Relaxed structures from a DFT study of the coincidence interface of RuAl(110) with N-terminated TiN(111)

They can include metastable forms and reference structures, such as a clean host or a free molecule. Learned potentials proposed many of the starting structures, and made any amorphous part.

A slab (Al78N84Ru78Ti63), relaxed in r2SCAN with the first 68 atoms held:
303
Lattice="-2.9827 8.4365 0 -17.8964 -4.2182 0 0 0 32.6843" pbc="T T F"
Ti -1.321 0.803 12.585
Ti -4.257 1.421 12.605
Ti -11.225 5.445 12.648
Ti -11.24 -2.416 12.719
Ti -6.276 -0.769 12.662
Ti -9.238 -0.167 12.692
Ti -12.188 0.433 12.723
Ti -15.205 1.019 12.662
Ti -18.213 1.636 12.663
Ti -7.21 2.055 12.733
Ti -16.2 3.789 12.737
Ti -19.212 4.401 12.714
Ti -8.235 4.855 12.675
Ti -3.301 6.458 12.651
Ti -6.272 7.06 12.705
Ti -14.247 -1.791 12.832
Ti -17.234 -1.185 12.769
Ti -10.185 2.659 12.773
Ti -13.209 3.204 12.779
Ti -2.273 3.633 12.806
Ti -5.223 4.243 12.765
N -3.921 3.05 13.646
N -17.866 3.301 13.641
N -6.909 3.782 13.644
N -1.998 5.39 13.637
N -2.97 8.17 13.65
N -2.942 0.342 13.749
N -0.981 2.366 13.722
N -14.887 2.618 13.726
N -4.916 5.973 13.704
N -15.898 -2.361 13.813
N -10.829 -0.697 13.847
N -16.986 0.496 13.814
N -5.9 0.877 13.827
N -11.846 2.061 13.827
N -9.933 4.431 13.755
N -12.892 4.904 13.843
N -12.853 -2.908 13.886
N -7.933 -1.406 13.937
N -13.881 -0.03 13.934
N -8.864 1.603 13.851
N -7.905 6.545 13.939
Ru -15.267 -0.964 15.311
Ru -12.301 -0.96 15.252
Ru -6.415 -0.804 15.308
Al -1.974 1.276 15.326
Ru -18.279 -0.886 15.404
Ru -9.402 -0.799 15.351
Al -13.861 1.266 15.448
Ru -9.401 3.31 15.39
Ru -12.399 3.364 15.398
Al -10.833 5.459 15.389
Ru -6.472 7.604 15.421
Al -16.813 -3.007 15.482
Al -16.814 1.253 15.548
Al -10.934 1.277 15.474
Al -7.927 1.266 15.548
Al -4.975 1.277 15.508
Ru -18.278 3.332 15.541
Ru -3.528 3.348 15.55
Ru -15.349 3.352 15.508
Ru -6.46 3.392 15.492
Al -13.794 5.416 15.536
Al -1.942 5.439 15.52
Ru -3.383 7.598 15.503
Al -13.826 -3.034 15.588
Al -7.902 5.463 15.556
Al -4.966 5.512 15.556
N -2.956 0.325 6.75
N -12.888 -2.894 6.808
N -15.862 -2.287 6.79
N -7.932 -1.288 6.79
N -10.907 -0.685 6.808
N -13.879 -0.084 6.808
N -16.856 0.522 6.786
N -5.947 0.925 6.769
N -8.925 1.522 6.799
N -11.898 2.121 6.812
N -0.954 2.536 6.762
N -14.871 2.729 6.807
N -3.948 3.137 6.759
N -17.85 3.338 6.783
N -6.938 3.732 6.771
N -9.92 4.33 6.79
N -12.898 4.935 6.807
N -1.95 5.345 6.762
N -4.942 5.945 6.756
N -7.932 6.544 6.767
N -2.943 8.161 6.755
Ti -17.524 -2.795 7.514
Ti -15.535 -0.59 7.549
Ti -4.616 -0.188 7.501
Ti -18.522 0.016 7.519
Ti -7.596 0.41 7.543
Ti -2.617 2.025 7.497
Ti -16.531 2.221 7.539
Ti -5.604 2.626 7.518
Ti -19.515 2.827 7.504
Ti -8.588 3.223 7.543
Ti -3.613 4.836 7.512
Ti -6.601 5.432 7.514
Ti -9.584 6.032 7.528
Ti -4.607 7.647 7.486
Ti -14.542 -3.403 7.554
Ti -9.58 -1.801 7.551
Ti -12.555 -1.197 7.566
Ti -10.569 1.011 7.571
Ti -13.549 1.613 7.566
Ti -11.57 3.821 7.558
Ti -14.55 4.426 7.566
N -1.297 0.833 9.042
N -4.285 1.435 9.047
N -2.277 3.649 9.048
N -5.276 4.249 9.046
N -3.276 6.452 9.047
N -6.273 7.056 9.045
N -11.236 -2.385 9.108
N -14.208 -1.788 9.108
N -17.191 -1.179 9.08
N -6.275 -0.768 9.064
N -9.256 -0.166 9.093
N -12.23 0.422 9.11
N -15.201 1.019 9.101
N -18.18 1.629 9.074
N -7.264 2.038 9.079
N -10.243 2.636 9.101
N -13.214 3.237 9.107
N -16.194 3.845 9.094
N -19.182 4.447 9.064
N -8.261 4.845 9.063
N -11.241 5.446 9.087
Ti -2.967 0.287 10.122
Ti -2.923 8.121 10.122
Ti -12.879 -2.906 10.245
Ti -15.856 -2.311 10.227
Ti -7.936 -1.31 10.212
Ti -10.868 -0.712 10.233
Ti -13.838 -0.123 10.229
Ti -16.838 0.491 10.187
Ti -5.958 0.902 10.18
Ti -8.91 1.516 10.245
Ti -11.891 2.11 10.242
Ti -0.969 2.512 10.162
Ti -14.867 2.704 10.219
Ti -3.956 3.107 10.182
Ti -17.835 3.296 10.186
Ti -6.925 3.721 10.2
Ti -9.908 4.328 10.194
Ti -12.895 4.932 10.218
Ti -1.953 5.314 10.171
Ti -4.971 5.924 10.175
Ti -7.961 6.532 10.187
N -17.523 -2.855 11.381
N -4.614 -0.252 11.407
N -18.524 -0.065 11.421
N -2.616 1.969 11.369
N -16.536 2.159 11.422
N -5.601 2.584 11.406
N -19.529 2.788 11.369
N -8.591 3.196 11.438
N -3.613 4.775 11.382
N -17.51 4.994 11.445
N -6.595 5.406 11.397
N -9.571 6.004 11.414
N -4.627 7.59 11.358
N -9.574 -1.837 11.455
N -12.559 -1.252 11.499
N -15.541 -0.674 11.48
N -7.584 0.371 11.459
N -10.566 0.978 11.476
N -13.549 1.545 11.46
N -11.568 3.767 11.454
N -14.53 4.358 11.468
Ru -15.367 -2.985 17.535
Ru -18.328 1.236 17.524
Ru -15.32 1.206 17.499
Ru -12.37 1.208 17.476
Ru -9.406 1.21 17.527
Ru -6.418 1.238 17.54
Ru -0.471 1.233 17.482
Ru -3.415 1.264 17.498
Al -10.877 3.341 17.525
Ru -15.323 5.477 17.549
Ru -12.342 5.49 17.504
Ru -9.42 5.472 17.476
Ru -3.436 5.455 17.533
Al -16.831 -0.882 17.563
Al -13.864 -0.886 17.561
Al -10.889 -0.87 17.581
Al -7.873 -0.863 17.598
Al -4.926 -0.857 17.592
Al -19.858 3.343 17.626
Al -16.82 3.346 17.636
Al -13.822 3.347 17.566
Al -7.936 3.346 17.594
Al -1.893 3.356 17.586
Ru -6.437 5.467 17.566
Al -4.968 7.569 17.578
Al -4.946 3.359 17.667
Al -16.867 -2.978 19.638
Al -16.835 1.246 19.641
Al -13.853 1.243 19.64
Al -10.891 1.24 19.645
Al -1.936 1.247 19.636
Ru -12.359 3.35 19.638
Al -13.862 -2.979 19.658
Ru -18.332 -0.866 19.667
Ru -15.355 -0.869 19.655
Ru -12.373 -0.867 19.665
Ru -9.391 -0.866 19.678
Ru -6.407 -0.86 19.677
Al -7.911 1.243 19.663
Al -4.907 1.252 19.652
Ru -9.407 3.35 19.654
Ru -6.431 3.349 19.697
Ru -18.341 3.357 19.686
Ru -15.335 3.353 19.668
Ru -3.414 3.352 19.689
Al -13.84 5.46 19.659
Al -10.877 5.464 19.651
Al -7.927 5.462 19.652
Al -4.923 5.459 19.663
Al -1.934 5.466 19.656
Ru -6.415 7.577 19.678
Ru -3.444 7.575 19.677
Ru -15.36 -2.972 21.772
Al -16.843 -0.862 21.773
Al -13.866 -0.865 21.771
Al -10.883 -0.864 21.776
Al -7.901 -0.86 21.78
Al -4.919 -0.857 21.784
Ru -18.333 1.248 21.771
Ru -15.351 1.246 21.767
Ru -12.373 1.244 21.771
Ru -9.397 1.245 21.777
Ru -6.41 1.249 21.781
Ru -0.445 1.249 21.773
Ru -3.423 1.253 21.778
Al -19.836 3.355 21.773
Al -16.839 3.356 21.767
Al -13.851 3.354 21.762
Al -10.887 3.356 21.767
Al -7.919 3.357 21.78
Al -4.919 3.358 21.778
Al -1.928 3.361 21.78
Ru -15.351 5.465 21.774
Ru -12.369 5.466 21.778
Ru -9.395 5.468 21.78
Ru -6.418 5.466 21.777
Ru -3.429 5.467 21.778
Al -4.922 7.576 21.783
Al -16.848 -2.967 23.879
Al -13.864 -2.968 23.875
Ru -18.337 -0.858 23.869
Ru -15.355 -0.861 23.866
Ru -12.375 -0.861 23.868
Ru -9.393 -0.858 23.872
Ru -6.41 -0.855 23.875
Al -13.864 1.249 23.877
Al -10.886 1.25 23.883
Al -16.843 1.25 23.876
Al -7.905 1.251 23.884
Al -4.918 1.252 23.884
Al -1.933 1.252 23.885
Ru -18.337 3.359 23.863
Ru -15.352 3.359 23.861
Ru -12.373 3.359 23.865
Ru -9.397 3.359 23.87
Ru -6.413 3.36 23.87
Ru -3.426 3.362 23.87
Al -13.863 5.468 23.882
Al -10.883 5.469 23.887
Al -7.904 5.47 23.886
Al -4.921 5.47 23.881
Al -1.932 5.469 23.876
Ru -6.41 7.581 23.874
Ru -3.425 7.578 23.869
Al -16.845 -0.854 25.949
Al -13.867 -0.856 25.949
Al -19.829 3.362 25.947
Al -16.847 3.362 25.944
Al -13.864 3.365 25.946
Ru -18.336 -2.964 25.977
Ru -15.356 -2.966 25.971
Al -10.887 -0.858 25.952
Al -7.902 -0.854 25.955
Al -4.918 -0.858 25.955
Ru -18.337 1.255 25.97
Ru -15.354 1.257 25.972
Ru -12.376 1.252 25.976
Ru -9.396 1.251 25.979
Ru -6.409 1.254 25.977
Ru -3.426 1.254 25.978
Al -10.887 3.362 25.95
Al -7.904 3.361 25.952
Al -4.917 3.362 25.951
Al -1.932 3.362 25.951
Ru -15.36 5.47 25.973
Ru -12.375 5.474 25.979
Ru -9.394 5.47 25.981
Ru -6.409 5.467 25.978
Ru -3.425 5.471 25.971
Al -4.916 7.581 25.953

A slab (Al78N84Ru78Ti63), relaxed in r2SCAN with the first 68 atoms held:
303
Lattice="-2.9827 8.4365 0 -17.8964 -4.2182 0 0 0 32.1142" pbc="T T F"
Ti -1.321 0.803 14.235
Ti -6.276 -0.769 14.311
Ti -9.238 -0.167 14.341
Ti -15.205 1.019 14.311
Ti -4.257 1.421 14.254
Ti -18.213 1.636 14.313
Ti -8.235 4.855 14.324
Ti -11.225 5.445 14.297
Ti -3.301 6.458 14.3
Ti -11.24 -2.416 14.369
Ti -17.234 -1.185 14.418
Ti -12.188 0.433 14.372
Ti -7.21 2.055 14.382
Ti -10.185 2.659 14.423
Ti -13.209 3.204 14.429
Ti -16.2 3.789 14.386
Ti -5.223 4.243 14.415
Ti -19.212 4.401 14.363
Ti -6.272 7.06 14.355
Ti -14.247 -1.791 14.481
Ti -2.273 3.633 14.455
N -3.921 3.05 15.295
N -17.866 3.301 15.291
N -6.909 3.782 15.293
N -1.998 5.39 15.287
N -2.97 8.17 15.299
N -2.942 0.342 15.399
N -0.981 2.366 15.372
N -14.887 2.618 15.375
N -9.933 4.431 15.404
N -4.916 5.973 15.354
N -12.853 -2.908 15.535
N -15.898 -2.361 15.463
N -10.829 -0.697 15.497
N -16.986 0.496 15.464
N -5.9 0.877 15.476
N -8.864 1.603 15.5
N -11.846 2.061 15.477
N -12.892 4.904 15.492
N -7.933 -1.406 15.586
N -13.881 -0.03 15.583
N -7.905 6.545 15.589
Ru -12.301 -0.96 16.902
Ru -15.267 -0.964 16.961
Ru -9.402 -0.799 17.001
Ru -6.415 -0.804 16.957
Al -1.974 1.276 16.976
Ru -9.401 3.31 17.04
Ru -12.399 3.364 17.047
Al -10.833 5.459 17.039
Al -16.813 -3.007 17.132
Ru -18.279 -0.886 17.054
Al -13.861 1.266 17.098
Al -10.934 1.277 17.124
Ru -6.46 3.392 17.141
Ru -6.472 7.604 17.071
Al -13.826 -3.034 17.238
Al -16.814 1.253 17.198
Al -7.927 1.266 17.197
Al -4.975 1.277 17.158
Ru -18.278 3.332 17.19
Ru -3.528 3.348 17.199
Ru -15.349 3.352 17.157
Al -13.794 5.416 17.186
Al -1.942 5.439 17.17
Al -7.902 5.463 17.206
Al -4.966 5.512 17.206
Ru -3.383 7.598 17.152
Al -8.004 -0.139 6.239
Al -2.361 4.435 6.177
Ru -18.685 -1.659 6.425
Al -10.976 -0.219 6.386
Al -16.589 -0.053 6.365
Al -2.36 0.608 6.443
Al -7.859 4.364 6.449
Al -5.146 4.77 6.427
Al -17.409 -3.834 6.468
Al -5.305 0.227 6.453
Ru -9.491 1.967 6.479
Ru -4.018 2.587 6.524
Al -17.227 3.918 6.497
Al -13.61 4.232 6.539
Al -10.75 4.231 6.513
Ru -12.627 -2.457 6.581
Ru -15.454 -2.257 6.561
Al -13.802 -0.051 6.551
Ru -12.196 2.035 6.567
Ru -15.21 2.293 6.562
Ru -9.436 -2.051 6.931
Ru -9.43 6.32 6.943
Ru -6.883 2.068 7.091
Ru -6.509 6.838 7.054
Ru -18.245 1.58 7.201
Ru -3.368 6.473 7.177
N -7.928 -1.27 8.227
N -8.873 1.484 8.245
N -2.034 5.295 8.236
N -5.017 5.857 8.218
N -10.817 -0.77 8.283
N -2.93 0.214 8.291
N -16.833 0.455 8.297
N -5.833 0.817 8.33
N -17.856 3.374 8.296
N -7 3.784 8.287
N -9.997 4.349 8.341
N -8.007 6.505 8.341
N -2.91 8.208 8.312
N -12.818 -2.945 8.416
N -15.851 -2.31 8.427
N -13.88 -0.151 8.443
N -11.942 2.109 8.426
N -0.931 2.512 8.365
N -14.872 2.716 8.395
N -3.983 3.122 8.362
N -12.915 4.857 8.364
Ti -2.596 1.989 9.207
Ti -14.492 -3.392 9.329
Ti -17.504 -2.806 9.345
Ti -12.517 -1.219 9.315
Ti -18.539 -0.016 9.337
Ti -10.561 0.979 9.266
Ti -16.549 2.19 9.278
Ti -5.64 2.566 9.329
Ti -19.504 2.795 9.264
Ti -8.647 3.202 9.258
Ti -4.559 7.581 9.296
Ti -9.577 -1.856 9.443
Ti -15.552 -0.593 9.378
Ti -4.583 -0.215 9.386
Ti -7.603 0.337 9.365
Ti -13.581 1.563 9.37
Ti -11.599 3.789 9.446
Ti -3.613 4.724 9.437
Ti -6.607 5.355 9.372
Ti -14.531 4.368 9.473
Ti -9.597 5.994 9.49
N -1.314 0.811 10.63
N -4.293 1.432 10.642
N -18.195 1.645 10.619
N -7.268 2.036 10.625
N -2.299 3.623 10.61
N -5.285 4.237 10.635
N -3.287 6.464 10.606
N -6.276 7.04 10.614
N -11.218 -2.376 10.704
N -14.206 -1.793 10.689
N -17.213 -1.173 10.657
N -6.286 -0.769 10.671
N -9.239 -0.168 10.666
N -12.192 0.414 10.678
N -15.21 1.026 10.691
N -10.227 2.621 10.66
N -13.209 3.222 10.717
N -16.195 3.836 10.692
N -19.184 4.431 10.672
N -8.262 4.833 10.657
N -11.241 5.456 10.694
Ti -2.96 0.265 11.818
Ti -0.995 2.518 11.834
Ti -17.838 3.303 11.838
Ti -2.932 8.109 11.812
Ti -12.866 -2.901 11.926
Ti -15.861 -2.313 11.919
Ti -7.925 -1.313 11.912
Ti -10.873 -0.711 11.883
Ti -13.847 -0.149 11.899
Ti -16.844 0.482 11.871
Ti -5.966 0.872 11.874
Ti -8.915 1.499 11.881
Ti -11.899 2.085 11.905
Ti -14.866 2.691 11.901
Ti -3.95 3.075 11.869
Ti -6.933 3.705 11.862
Ti -9.914 4.313 11.887
Ti -12.878 4.918 11.923
Ti -1.962 5.314 11.86
Ti -4.986 5.929 11.867
Ti -7.96 6.535 11.889
N -17.522 -2.849 13.025
N -2.621 1.974 13.026
N -19.523 2.787 13.025
N -3.614 4.769 13.03
N -4.624 7.586 13.019
N -9.579 -1.833 13.125
N -15.536 -0.674 13.134
N -4.613 -0.256 13.074
N -18.528 -0.064 13.072
N -7.595 0.377 13.116
N -10.565 0.977 13.124
N -13.546 1.541 13.113
N -16.54 2.162 13.077
N -5.613 2.581 13.058
N -8.588 3.184 13.087
N -11.564 3.755 13.114
N -14.534 4.358 13.126
N -17.509 5.002 13.09
N -6.6 5.398 13.056
N -9.575 5.993 13.087
N -12.548 -1.252 13.152
Ru -15.322 1.2 19.149
Ru -12.372 1.204 19.129
Ru -0.471 1.226 19.129
Ru -3.415 1.257 19.148
Ru -9.418 5.465 19.126
Ru -15.366 -2.993 19.186
Al -16.83 -0.888 19.212
Al -13.865 -0.891 19.208
Al -10.892 -0.876 19.226
Al -7.87 -0.871 19.245
Al -4.925 -0.864 19.245
Ru -18.331 1.228 19.175
Ru -9.407 1.202 19.178
Ru -6.419 1.231 19.189
Al -13.823 3.34 19.215
Al -10.877 3.335 19.176
Al -7.937 3.34 19.243
Al -1.893 3.348 19.233
Ru -3.436 5.449 19.182
Ru -15.322 5.469 19.198
Ru -12.342 5.482 19.155
Ru -6.436 5.46 19.215
Al -4.968 7.562 19.229
Al -19.859 3.337 19.273
Al -16.822 3.338 19.284
Al -4.946 3.352 19.314
Al -16.867 -2.989 21.286
Al -13.862 -2.992 21.304
Ru -18.334 -0.879 21.319
Ru -15.354 -0.884 21.307
Ru -12.372 -0.88 21.314
Ru -9.391 -0.879 21.329
Ru -6.408 -0.871 21.33
Al -16.837 1.23 21.29
Al -13.854 1.229 21.287
Al -10.892 1.23 21.292
Al -7.908 1.233 21.31
Al -4.908 1.239 21.3
Al -1.935 1.234 21.285
Ru -18.343 3.343 21.336
Ru -15.338 3.338 21.316
Ru -12.361 3.338 21.29
Ru -9.406 3.338 21.307
Ru -6.429 3.34 21.347
Ru -3.414 3.339 21.341
Al -13.844 5.446 21.305
Al -4.922 5.449 21.313
Al -10.875 5.451 21.298
Al -7.926 5.452 21.302
Al -1.935 5.453 21.304
Ru -6.414 7.566 21.333
Ru -3.443 7.563 21.331
Ru -15.359 -2.986 23.398
Al -16.843 -0.879 23.422
Al -13.867 -0.88 23.418
Al -10.885 -0.88 23.426
Al -7.9 -0.877 23.432
Al -4.92 -0.874 23.437
Ru -18.335 1.23 23.398
Ru -15.353 1.229 23.392
Ru -12.374 1.229 23.394
Ru -9.397 1.229 23.402
Ru -6.411 1.232 23.408
Ru -3.424 1.235 23.405
Ru -0.445 1.234 23.399
Al -19.835 3.34 23.428
Al -16.84 3.339 23.417
Al -13.853 3.337 23.408
Al -10.887 3.34 23.415
Al -7.917 3.342 23.431
Al -4.919 3.343 23.431
Al -1.928 3.343 23.434
Ru -15.352 5.449 23.4
Ru -12.371 5.448 23.402
Ru -9.395 5.452 23.406
Ru -6.416 5.452 23.405
Ru -3.427 5.451 23.407
Al -4.921 7.56 23.439
Al -16.846 -2.992 25.481
Al -13.864 -2.994 25.48
Ru -18.333 -0.88 25.521
Ru -15.354 -0.884 25.516
Ru -12.379 -0.882 25.516
Ru -9.394 -0.877 25.52
Ru -6.41 -0.872 25.529
Al -16.841 1.23 25.478
Al -13.865 1.229 25.475
Al -10.89 1.228 25.482
Al -7.905 1.233 25.488
Al -4.918 1.237 25.49
Al -1.932 1.232 25.488
Ru -18.334 3.335 25.515
Ru -15.349 3.339 25.509
Ru -12.375 3.342 25.511
Ru -9.401 3.338 25.52
Ru -6.415 3.342 25.522
Ru -3.425 3.345 25.524
Al -1.929 5.448 25.486
Al -13.865 5.45 25.484
Al -10.884 5.453 25.488
Al -7.905 5.451 25.488
Al -4.921 5.451 25.488
Ru -6.412 7.564 25.529
Ru -3.424 7.557 25.525

A slab (Al78N84Ru78Ti63, net moment 6.5 μB), relaxed in r2SCAN with the first 68 atoms held:
303
Lattice="-2.9827 8.4365 0 -17.8964 -4.2182 0 0 0 32.1142" pbc="T T F"
Ti -1.321 0.803 14.235
Ti -6.276 -0.769 14.311
Ti -9.238 -0.167 14.341
Ti -15.205 1.019 14.311
Ti -4.257 1.421 14.254
Ti -18.213 1.636 14.313
Ti -8.235 4.855 14.324
Ti -11.225 5.445 14.297
Ti -3.301 6.458 14.3
Ti -11.24 -2.416 14.369
Ti -17.234 -1.185 14.418
Ti -12.188 0.433 14.372
Ti -7.21 2.055 14.382
Ti -10.185 2.659 14.423
Ti -13.209 3.204 14.429
Ti -16.2 3.789 14.386
Ti -5.223 4.243 14.415
Ti -19.212 4.401 14.363
Ti -6.272 7.06 14.355
Ti -14.247 -1.791 14.481
Ti -2.273 3.633 14.455
N -3.921 3.05 15.295
N -17.866 3.301 15.291
N -6.909 3.782 15.293
N -1.998 5.39 15.287
N -2.97 8.17 15.299
N -2.942 0.342 15.399
N -0.981 2.366 15.372
N -14.887 2.618 15.375
N -9.933 4.431 15.404
N -4.916 5.973 15.354
N -12.853 -2.908 15.535
N -15.898 -2.361 15.463
N -10.829 -0.697 15.497
N -16.986 0.496 15.464
N -5.9 0.877 15.476
N -8.864 1.603 15.5
N -11.846 2.061 15.477
N -12.892 4.904 15.492
N -7.933 -1.406 15.586
N -13.881 -0.03 15.583
N -7.905 6.545 15.589
Ru -12.301 -0.96 16.902
Ru -15.267 -0.964 16.961
Ru -9.402 -0.799 17.001
Ru -6.415 -0.804 16.957
Al -1.974 1.276 16.976
Ru -9.401 3.31 17.04
Ru -12.399 3.364 17.047
Al -10.833 5.459 17.039
Al -16.813 -3.007 17.132
Ru -18.279 -0.886 17.054
Al -13.861 1.266 17.098
Al -10.934 1.277 17.124
Ru -6.46 3.392 17.141
Ru -6.472 7.604 17.071
Al -13.826 -3.034 17.238
Al -16.814 1.253 17.198
Al -7.927 1.266 17.197
Al -4.975 1.277 17.158
Ru -18.278 3.332 17.19
Ru -3.528 3.348 17.199
Ru -15.349 3.352 17.157
Al -13.794 5.416 17.186
Al -1.942 5.439 17.17
Al -7.902 5.463 17.206
Al -4.966 5.512 17.206
Ru -3.383 7.598 17.152
Al -8.014 -0.19 6.19
Al -2.353 4.437 6.177
Ru -18.691 -1.659 6.417
Al -11.032 -0.308 6.391
Al -16.594 -0.054 6.362
Al -2.387 0.631 6.442
Ru -9.586 1.927 6.363
Al -5.11 4.827 6.37
Al -17.434 -3.835 6.467
Ru -15.468 -2.262 6.533
Al -5.333 0.261 6.476
Ru -4.056 2.609 6.528
Al -17.271 3.892 6.491
Al -13.604 4.226 6.538
Al -10.732 4.247 6.503
Al -7.815 4.395 6.467
Ru -12.704 -2.491 6.577
Al -13.825 -0.049 6.553
Ru -12.143 2.021 6.558
Ru -15.194 2.293 6.555
Ru -9.426 -2.069 6.928
Ru -9.424 6.324 6.951
Ru -6.499 6.843 7.047
Ru -7.036 2.041 7.135
Ru -18.244 1.571 7.196
Ru -3.359 6.474 7.178
N -7.936 -1.282 8.231
N -8.922 1.509 8.208
N -2.03 5.295 8.24
N -5.015 5.868 8.216
N -10.824 -0.771 8.295
N -2.929 0.219 8.29
N -16.832 0.45 8.3
N -5.843 0.816 8.327
N -17.852 3.365 8.305
N -7.009 3.786 8.29
N -9.986 4.343 8.34
N -8 6.508 8.343
N -2.905 8.208 8.313
N -12.815 -2.955 8.422
N -15.836 -2.317 8.415
N -13.877 -0.148 8.447
N -11.94 2.084 8.436
N -0.926 2.512 8.363
N -14.869 2.708 8.395
N -3.976 3.128 8.363
N -12.921 4.85 8.364
Ti -2.589 1.991 9.217
Ti -14.492 -3.398 9.338
Ti -17.498 -2.803 9.339
Ti -12.518 -1.22 9.322
Ti -18.537 -0.02 9.344
Ti -7.596 0.336 9.336
Ti -10.539 0.979 9.283
Ti -16.545 2.181 9.287
Ti -5.642 2.574 9.291
Ti -19.501 2.794 9.269
Ti -8.644 3.202 9.281
Ti -4.555 7.586 9.296
Ti -9.582 -1.859 9.445
Ti -15.548 -0.597 9.377
Ti -4.575 -0.218 9.39
Ti -13.581 1.558 9.389
Ti -11.597 3.786 9.429
Ti -3.613 4.724 9.442
Ti -6.606 5.362 9.37
Ti -14.53 4.36 9.482
Ti -9.6 5.993 9.493
N -1.313 0.813 10.629
N -4.297 1.435 10.636
N -18.194 1.644 10.62
N -7.269 2.036 10.616
N -2.298 3.624 10.611
N -5.288 4.238 10.63
N -3.286 6.466 10.607
N -6.279 7.043 10.61
N -11.219 -2.378 10.706
N -14.206 -1.797 10.689
N -17.211 -1.175 10.655
N -6.291 -0.766 10.665
N -9.238 -0.168 10.661
N -12.193 0.41 10.683
N -15.212 1.021 10.693
N -10.227 2.622 10.665
N -13.206 3.219 10.717
N -16.194 3.831 10.695
N -19.18 4.431 10.672
N -8.265 4.838 10.66
N -11.241 5.45 10.692
Ti -2.961 0.265 11.818
Ti -0.996 2.518 11.835
Ti -17.837 3.3 11.842
Ti -2.933 8.11 11.812
Ti -12.864 -2.901 11.928
Ti -15.861 -2.314 11.918
Ti -7.93 -1.31 11.909
Ti -10.877 -0.713 11.889
Ti -13.848 -0.153 11.903
Ti -16.842 0.48 11.872
Ti -5.971 0.877 11.863
Ti -8.917 1.495 11.886
Ti -11.9 2.086 11.906
Ti -14.868 2.69 11.906
Ti -3.952 3.074 11.865
Ti -6.934 3.706 11.859
Ti -9.916 4.313 11.889
Ti -12.877 4.917 11.922
Ti -1.963 5.313 11.861
Ti -4.989 5.933 11.864
Ti -7.964 6.535 11.89
N -17.522 -2.849 13.025
N -2.622 1.975 13.025
N -19.524 2.787 13.025
N -3.616 4.77 13.029
N -4.623 7.586 13.019
N -9.579 -1.834 13.125
N -15.537 -0.676 13.136
N -4.614 -0.254 13.071
N -18.529 -0.064 13.073
N -7.595 0.377 13.114
N -10.565 0.977 13.125
N -13.546 1.54 13.115
N -16.54 2.161 13.079
N -5.614 2.581 13.056
N -8.587 3.184 13.085
N -11.564 3.755 13.115
N -14.533 4.357 13.127
N -17.509 5.001 13.091
N -6.601 5.399 13.054
N -9.577 5.995 13.085
N -12.549 -1.254 13.155
Ru -15.322 1.2 19.15
Ru -12.372 1.205 19.129
Ru -0.472 1.226 19.129
Ru -3.415 1.258 19.148
Ru -9.418 5.466 19.127
Ru -15.367 -2.992 19.186
Al -16.83 -0.888 19.211
Al -13.865 -0.891 19.208
Al -10.892 -0.875 19.226
Al -7.87 -0.87 19.245
Al -4.925 -0.864 19.245
Ru -18.331 1.229 19.175
Ru -9.406 1.203 19.178
Ru -6.419 1.231 19.19
Al -13.822 3.34 19.214
Al -10.877 3.335 19.176
Al -7.937 3.34 19.243
Al -1.893 3.348 19.233
Ru -3.436 5.449 19.182
Ru -15.322 5.469 19.198
Ru -12.342 5.482 19.155
Ru -6.436 5.461 19.215
Al -4.968 7.562 19.229
Al -19.859 3.338 19.273
Al -16.823 3.339 19.283
Al -4.946 3.352 19.314
Al -16.867 -2.989 21.287
Al -13.862 -2.992 21.305
Ru -18.334 -0.879 21.319
Ru -15.354 -0.884 21.306
Ru -12.372 -0.88 21.314
Ru -9.391 -0.878 21.328
Ru -6.408 -0.871 21.329
Al -16.837 1.23 21.29
Al -13.854 1.229 21.288
Al -10.892 1.23 21.292
Al -7.908 1.233 21.311
Al -4.908 1.239 21.301
Al -1.935 1.234 21.286
Ru -18.343 3.343 21.335
Ru -15.338 3.338 21.315
Ru -12.361 3.339 21.289
Ru -9.406 3.338 21.306
Ru -6.429 3.34 21.347
Ru -3.414 3.34 21.34
Al -13.844 5.446 21.306
Al -4.922 5.449 21.313
Al -10.875 5.451 21.299
Al -7.926 5.452 21.303
Al -1.935 5.453 21.305
Ru -6.414 7.566 21.332
Ru -3.443 7.563 21.33
Ru -15.359 -2.986 23.399
Al -16.843 -0.878 23.42
Al -13.866 -0.88 23.416
Al -10.885 -0.88 23.424
Al -7.9 -0.877 23.43
Al -4.919 -0.874 23.435
Ru -18.335 1.231 23.399
Ru -15.353 1.229 23.394
Ru -12.374 1.229 23.396
Ru -9.397 1.229 23.404
Ru -6.411 1.232 23.41
Ru -3.424 1.235 23.407
Ru -0.445 1.234 23.401
Al -19.835 3.34 23.426
Al -16.84 3.339 23.414
Al -13.853 3.337 23.406
Al -10.887 3.34 23.412
Al -7.917 3.342 23.429
Al -4.919 3.343 23.429
Al -1.928 3.343 23.432
Ru -15.352 5.449 23.401
Ru -12.371 5.448 23.403
Ru -9.394 5.452 23.408
Ru -6.415 5.452 23.407
Ru -3.427 5.451 23.408
Al -4.921 7.56 23.437
Al -16.846 -2.992 25.483
Al -13.864 -2.994 25.481
Ru -18.333 -0.88 25.522
Ru -15.354 -0.884 25.517
Ru -12.379 -0.882 25.517
Ru -9.394 -0.877 25.521
Ru -6.41 -0.872 25.53
Al -16.841 1.23 25.479
Al -13.865 1.228 25.476
Al -10.89 1.228 25.483
Al -7.905 1.233 25.49
Al -4.918 1.237 25.492
Al -1.932 1.232 25.489
Ru -18.334 3.335 25.516
Ru -15.349 3.338 25.509
Ru -12.375 3.342 25.512
Ru -9.402 3.338 25.521
Ru -6.415 3.342 25.523
Ru -3.425 3.345 25.525
Al -1.929 5.448 25.487
Al -13.865 5.451 25.486
Al -10.884 5.453 25.489
Al -7.905 5.451 25.489
Al -4.921 5.451 25.49
Ru -6.412 7.564 25.53
Ru -3.424 7.557 25.526
